Relaxed structures from a DFT study of F on C's site next to N on C's site in SiC (P63mc); 4H polytype, on the hexagonal site of C and the quasi-cubic site of C

They can include metastable forms, forms that only their symmetry keeps from distorting, and reference structures, such as a clean host or a free molecule. Many lattices were held, and may come from another functional. Learned potentials proposed many of the starting structures, and made any amorphous part.

A supercell with the defect (78 C, 1 F, 1 N and 80 Si atoms, charge -1, net moment 1 μB), relaxed in HSE06:
160
Lattice="-6.1558 10.6622 0 7.6948 -2.6655 -10.0772 -12.3116 -5.3311 0" pbc="T T T"
Si -6.154 -5.335 -10.068
Si -3.07 -5.329 -10.069
Si 0.02 -5.33 -10.066
Si -4.615 -2.663 -10.069
Si -1.533 -2.663 -10.072
Si 1.55 -2.681 -10.065
Si -6.149 0.001 -10.073
Si -3.079 0.004 -10.076
Si 3.075 -0.006 -10.072
Si 4.614 2.665 -10.07
Si -2.945 5.295 -9.98
Si -1.546 4.503 -8.27
C 0.111 5.343 -8.311
C -6.166 -5.331 -8.182
C -3.096 -5.33 -8.181
C -7.701 -2.665 -8.181
C -4.624 -2.658 -8.181
C -1.558 -2.651 -8.184
C 4.605 -2.676 -8.19
C 1.478 -2.603 -8.188
C -9.216 0.001 -8.186
C -6.158 0 -8.184
C -3.083 0.023 -8.185
C -0.017 0.036 -8.187
C 3.069 0.001 -8.183
C -10.774 2.662 -8.188
C -7.699 2.668 -8.187
C -4.634 2.666 -8.194
C -1.551 2.665 -8.221
C 1.536 2.666 -8.187
C -6.206 5.347 -8.186
Si -4.63 -6.225 -7.562
Si -6.163 -3.554 -7.557
Si -3.088 -3.552 -7.559
Si -0.021 -3.541 -7.564
Si -7.69 -0.888 -7.555
Si -4.619 -0.877 -7.558
Si -1.549 -0.871 -7.562
Si 1.516 -0.863 -7.552
Si 4.604 -0.907 -7.562
Si -9.235 1.776 -7.56
Si -6.155 1.783 -7.559
Si -3.093 1.812 -7.564
Si -0.017 1.811 -7.554
Si 3.074 1.775 -7.555
Si -7.706 4.446 -7.558
Si 1.548 4.443 -7.578
Si -4.61 4.508 -7.607
Si -3.164 7.101 -7.61
Si -0.01 7.085 -7.583
F -2.048 5.513 -7.095
C -7.705 -6.228 -5.668
C -9.237 -3.552 -5.656
C -6.161 -3.555 -5.663
C -3.086 -3.558 -5.666
C -10.804 -0.891 -5.667
C -7.704 -0.888 -5.656
C -4.617 -0.879 -5.663
C -1.545 -0.881 -5.667
C 1.525 -0.875 -5.657
C -12.342 1.725 -5.672
C -9.24 1.773 -5.663
C -6.155 1.776 -5.66
C -3.062 1.811 -5.663
C -0.019 1.806 -5.655
C -10.784 4.425 -5.666
C -7.687 4.439 -5.664
C -4.578 4.445 -5.667
C -6.162 7.11 -5.67
C -3.113 7.104 -5.656
N -1.515 4.388 -5.237
Si -1.54 -2.666 -5.053
Si -6.133 5.33 -5.053
Si -1.563 7.983 -5.058
Si -6.166 -5.338 -5.048
Si -7.694 -2.664 -5.03
Si -4.619 -2.662 -5.043
Si -9.249 0 -5.038
Si -6.158 0 -5.031
Si -3.075 0.023 -5.048
Si -0.011 0.016 -5.041
Si 3.073 -0.002 -5.039
Si -10.794 2.641 -5.048
Si -7.693 2.664 -5.043
Si -4.615 2.678 -5.046
Si -1.537 2.678 -4.963
Si 1.536 2.669 -5.036
Si -9.235 5.322 -5.049
Si -3.045 5.312 -4.985
Si -0.028 5.294 -4.981
Si -4.624 7.998 -5.041
C -4.611 -2.669 -3.161
C -3.078 0.011 -3.167
C -0.001 0.008 -3.155
C -13.851 2.657 -3.156
C -10.777 2.658 -3.157
C -7.691 2.659 -3.155
C -12.32 5.325 -3.166
C -9.235 5.324 -3.165
C -6.15 5.33 -3.159
C -7.685 7.998 -3.171
C -4.613 7.996 -3.154
C -9.234 -5.332 -3.149
C -10.77 -2.663 -3.144
C -7.686 -2.664 -3.137
C -12.292 0.005 -3.102
C -9.233 -0.001 -3.146
C -6.152 -0.01 -3.136
C -1.538 2.634 -3.089
C -4.614 2.665 -3.148
C -3.087 5.334 -3.105
Si -3.069 -1.766 -2.55
Si -10.77 -4.441 -2.518
Si -7.692 -4.444 -2.517
Si -12.309 -1.781 -2.493
Si -9.227 -1.776 -2.511
Si -6.132 -1.791 -2.484
Si -13.848 0.889 -2.5
Si -10.763 0.891 -2.498
Si -7.689 0.884 -2.516
Si -4.613 0.887 -2.517
Si -1.54 0.872 -2.492
Si -9.233 3.544 -2.539
Si -3.077 3.548 -2.495
Si -15.385 3.551 -2.523
Si -12.314 3.551 -2.526
Si -6.152 3.554 -2.524
Si -10.779 6.214 -2.537
Si -7.692 6.217 -2.547
Si -4.622 6.225 -2.509
Si -6.138 8.895 -2.547
C -10.779 6.193 -0.672
C -7.691 6.219 -0.654
C -9.178 8.917 -0.699
C -6.1 8.908 -0.672
C -10.765 -4.435 -0.622
C -12.305 -1.776 -0.604
C -9.223 -1.773 -0.618
C -6.105 -1.805 -0.572
C -13.85 0.889 -0.608
C -10.766 0.893 -0.607
C -7.686 0.883 -0.623
C -4.612 0.887 -0.62
C -1.532 0.886 -0.605
C -9.227 3.53 -0.647
C -15.375 3.555 -0.625
C -12.31 3.55 -0.628
C -6.153 3.555 -0.626
C -3.079 3.552 -0.605
C -13.847 6.221 -0.623
C -4.62 6.223 -0.613
Si -9.248 5.303 -0.07
Si -7.633 8.032 -0.102
Si -12.303 -5.329 -0.002
Si -3.076 -0.014 -0.001
Si -16.912 2.671 -0.003
Si -7.691 2.661 -0.002
Si -15.383 5.333 -0.001
Si -12.305 5.334 -0.006
Si -6.161 5.331 -0.004
